Relaxed surfaces of CuIn5Te8 (I-4m2)

Miller indices refer to the conventional cell with roughly a = 8.7 Å, c = 12.4 Å. A slab's termination, or an adsorbate's site, needn't be the most stable one. Unless it was free, the lattice is the bulk crystal's, which may come from another functional.

A (001) slab (4 Cu, 20 In and 32 Te atoms), relaxed in r2SCAN+rVV10 with the first 20 atoms held:
56
Lattice="8.7616 0 0 0 17.5232 0 0 0 26.7449" pbc="T T F"
Te 2.421 0 11.947
Te 6.341 0 11.947
Te 2.421 8.762 11.947
Te 6.341 8.762 11.947
Te 2.131 4.381 12.098
Te 6.631 4.381 12.098
Te 2.131 13.142 12.098
Te 6.631 13.142 12.098
In 0 0 13.372
Cu 4.381 4.381 13.372
In 0 8.762 13.372
Cu 4.381 13.142 13.372
Te 4.381 2.131 14.647
Te 4.381 6.631 14.647
Te 4.381 10.893 14.647
Te 4.381 15.392 14.647
Te 0 2.421 14.798
Te 0 6.341 14.798
Te 0 11.183 14.798
Te 0 15.102 14.798
In 4.381 13.067 6.668
Te 0 2.37 8.42
Te 0 6.582 8.422
Te 0 10.941 8.459
Te 0 15.068 8.467
Te 4.381 15.635 8.535
Cu 0 17.48 8.455
Te 4.381 2.994 8.552
Te 4.381 5.797 8.593
Te 4.381 10.657 8.595
In 2.107 11.046 10.224
In 6.654 11.046 10.224
In 2.196 15.209 10.249
In 6.566 15.209 10.249
In 2.109 2.313 10.296
In 6.653 2.313 10.296
In 2.026 6.47 10.273
In 6.736 6.47 10.273
In 2.293 2.249 16.515
In 6.468 2.249 16.515
In 2.29 6.562 16.527
In 6.471 6.562 16.527
In 2.267 10.904 16.488
In 6.494 10.904 16.488
In 2.306 15.305 16.519
In 6.455 15.305 16.519
Cu 0 -0.001 18.237
Te 2.41 0.007 18.247
Te 6.351 0.007 18.247
Te 2.187 8.768 18.247
Te 6.575 8.768 18.247
Te 2.079 13.099 18.217
Te 6.683 13.099 18.217
Te 2.184 4.391 18.26
Te 6.578 4.391 18.26
In 4.381 11.524 19.664

A (001) slab (4 Cu, 20 In and 32 Te atoms), relaxed in r2SCAN+rVV10 with the first 20 atoms held:
56
Lattice="8.7616 0 0 0 17.5232 0 0 0 26.7449" pbc="T T F"
Te 2.421 0 11.947
Te 6.341 0 11.947
Te 2.421 8.762 11.947
Te 6.341 8.762 11.947
Te 2.131 4.381 12.098
Te 6.631 4.381 12.098
Te 2.131 13.142 12.098
Te 6.631 13.142 12.098
In 0 0 13.372
Cu 4.381 4.381 13.372
In 0 8.762 13.372
Cu 4.381 13.142 13.372
Te 4.381 2.131 14.647
Te 4.381 6.631 14.647
Te 4.381 10.893 14.647
Te 4.381 15.392 14.647
Te 0 2.421 14.798
Te 0 6.341 14.798
Te 0 11.183 14.798
Te 0 15.102 14.798
In 4.381 13.069 6.664
Te 0 2.373 8.422
Te 0 6.594 8.423
Te 0 10.937 8.459
Te 0 15.071 8.467
Te 4.381 15.628 8.535
Cu 0 17.483 8.451
Te 4.381 2.996 8.55
Te 4.381 5.798 8.591
Te 4.381 10.665 8.595
In 2.108 11.044 10.225
In 6.654 11.044 10.225
In 2.11 2.315 10.297
In 6.652 2.315 10.297
In 2.026 6.47 10.274
In 6.735 6.47 10.274
In 2.196 15.209 10.25
In 6.566 15.209 10.25
In 2.292 2.248 16.513
In 6.469 2.248 16.513
In 2.289 6.572 16.527
In 6.473 6.572 16.527
In 2.265 10.897 16.487
In 6.496 10.897 16.487
In 2.306 15.298 16.521
In 6.455 15.298 16.521
Cu 0 0.02 18.231
Te 2.41 0.007 18.244
Te 6.351 0.007 18.244
Te 2.092 13.09 18.219
Te 6.669 13.09 18.219
Te 2.164 4.392 18.256
Te 6.598 4.392 18.256
Te 2.171 8.77 18.25
Te 6.591 8.77 18.25
In 4.381 11.414 19.614

A (001) slab (2 Cu, 10 In and 16 Te atoms), relaxed in r2SCAN+rVV10 with the first 14 atoms held:
28
Lattice="8.7616 0 0 0 8.7616 0 0 0 25.4704" pbc="T T F"
In 2.29 2.091 10.271
In 6.472 2.091 10.271
In 2.29 6.671 10.271
In 6.472 6.671 10.271
Te 0 2.421 11.947
Te 0 6.341 11.947
Te 4.381 2.131 12.098
Te 4.381 6.631 12.098
In 0 0 13.372
Cu 4.381 4.381 13.372
Te 2.131 4.381 14.647
Te 6.631 4.381 14.647
Te 2.421 0 14.798
Te 6.341 0 14.798
In 4.381 4.381 6.665
Cu 0 0 8.405
Te 2.409 0 8.395
Te 6.353 0 8.395
Te 2.036 4.381 8.626
Te 6.726 4.381 8.626
In 2.018 2.229 16.485
In 6.744 2.229 16.485
In 2.018 6.533 16.485
In 6.744 6.533 16.485
Te 4.381 1.411 18.118
Te 4.381 7.351 18.118
Te 0 2.173 18.332
Te 0 6.589 18.332

A (101) slab (2 Cu, 10 In and 16 Te atoms), relaxed in r2SCAN+rVV10 with the first 14 atoms held:
28
Lattice="8.7666 0 0 -4.3883 7.5892 0 0 0 26.2583" pbc="T T F"
Te 2.218 3.778 10.695
Te 8.544 0.128 10.845
Te 4.59 0.147 11.028
Te 6.548 3.542 11.028
In 2.095 1.206 11.932
In 0 5.058 11.851
In 4.383 5.172 11.932
Te 6.414 1.357 14.327
Te 2.362 1.097 14.694
Te 4.611 4.995 14.694
Te -0.201 5.174 14.651
In 0.005 2.411 15.348
In 2.293 6.378 15.348
Cu 4.388 2.526 15.429
Te -0.438 1.873 7.074
Te -2.117 6.279 7.127
Te 2.538 7.031 7.074
Te 3.879 2.82 7.453
In 4.401 0.205 8.134
In 6.404 3.677 8.134
Cu -4.012 7.372 8.427
In 3.893 0.322 17.572
In 6.048 4.058 17.572
Te -0.291 2.879 18.094
Te 3.568 2.999 18.118
Te 1.741 6.4 18.094
Te -2.804 6.675 18.487
In 7.927 0.484 19.957

A (103) slab (3 Cu, 15 In and 24 Te atoms), relaxed in r2SCAN+rVV10 with the first 17 atoms held:
42
Lattice="8.7616 0 0 -4.3808 14.5324 0 0 0 27.428" pbc="T T F"
Te 0 8.99 11.362
Te 2.421 2.039 11.49
Te 6.341 2.039 11.49
In -2.29 10.003 12.737
In 2.29 10.003 12.737
In 0 2.647 12.779
Te 4.381 5.118 13.022
Te 0 5.445 13.035
Te -2.25 12.674 13.496
Te 2.25 12.674 13.496
Cu 0 13.218 14.649
In 2.29 5.862 14.691
In 6.472 5.862 14.691
Te 4.381 1.264 14.841
Te 0 1.066 15.102
Te -1.96 8.648 15.23
Te 1.96 8.648 15.23
Te 0 3.006 7.361
Te 4.381 1.688 7.667
Cu 0 0.785 8.337
In 2.376 3.189 8.896
In 6.386 3.189 8.896
Te 2.979 5.946 9.057
Te 5.783 5.946 9.057
Te 4.381 13.093 9.319
Te 0 12.914 9.398
In -2.167 13.777 10.935
In 2.167 13.777 10.935
Te 4.381 9.286 11.046
Cu 4.381 6.743 11.112
In 2.258 2.108 16.479
In 6.503 2.108 16.479
Te 0 11.582 16.776
In 4.381 8.542 16.934
Te 4.381 11.66 16.929
Te 2.073 4.776 17.234
Te 6.688 4.776 17.234
In -2.122 13.09 17.66
In 2.122 13.09 17.66
Te 2.182 0.887 19.001
Te 6.579 0.887 19.001
In 4.381 3.81 19.135
